Ti2TaMoCu2 (P4mm)

Ti2TaMoCu2 was derived from TiMoCu (P4/nmm; itself a constructed crystal) by making a 1 + 1 superlattice of Mo and Ta (100) planes (on the ordered crystal's own axes).

Method
We optimised the atoms and lattice with plane-wave r2SCAN in our DFT code, keeping the symmetry. For comparison we relaxed it with the hybrid HSE06 (our DFT code), PBEsol (our DFT code) and the machine-learned potential SevenNet-l3i5.

Computing times, on virtual CPUs of a shared AMD EPYC server
Method | k-points | One run
r2SCAN (our DFT code) | 11×11×4 | 59 s on 1 CPU
r2SCAN (GPAW) | 11×11×4 | not given
PBEsol (our DFT code) | 11×11×4 | 36 s on 1 CPU
MS0 (VASP) | 11×11×4 | not given
r2SCAN+SOC (our DFT code) | 11×11×4 | 2.7 min on 1 CPU
HSE06 (our DFT code) | 10×10×4 | 74 s on 4 CPUs
SevenNet-l3i5 | n/a | under 1 s on 1 CPU
One run is the wall time to compute the 6-atom cell from scratch, at fixed geometry with those k-points, plus any analysis of its bands, orbitals and charges, which differs between methods.

HSE06 tends to make a metal's bands too wide and its moments too large, so a GGA is often nearer to measurement. The density of states is a broadened average over interpolated bands, and can be 20% or more from the value at the Fermi level itself.

Structure
data_Ti2TaMoCu2
_symmetry_space_group_name_H-M 'P4mm'
_symmetry_Int_Tables_number 99
_cell_length_a 3.17
_cell_length_b 3.17
_cell_length_c 8.926
_cell_angle_alpha 90
_cell_angle_beta 90
_cell_angle_gamma 90
loop_
_atom_site_label
_atom_site_fract_x
_atom_site_fract_y
_atom_site_fract_z
Ti1 0 0 0.2343
Ti2 0.5 0.5 0.7744
Cu1 0 0 0.9324
Cu2 0.5 0.5 0.0731
Ta1 0 0 0.581
Mo1 0.5 0.5 0.4048

Properties
Formation energy (eV/atom): r2SCAN gives −0.152, HSE06 gives −0.135, PBEsol gives −0.154, SevenNet-l3i5 gives −0.177
Volume per atom (Å³): r2SCAN gives 14.95, HSE06 gives 15.04, PBEsol gives 14.63, SevenNet-l3i5 gives 15.36
Bulk modulus (GPa): SevenNet-l3i5 gives 166
Density of states within 0.4 eV of E_F (states/eV per atom): r2SCAN gives 0.72, HSE06 gives 0.58, PBEsol gives 0.74

It has no band gap in r2SCAN, and the states at the Fermi level are mainly Ti d and Mo d. It has none in HSE06 either.

Stability
At 0 K, SevenNet-l3i5 finds no imaginary vibration in a supercell of 24 atoms.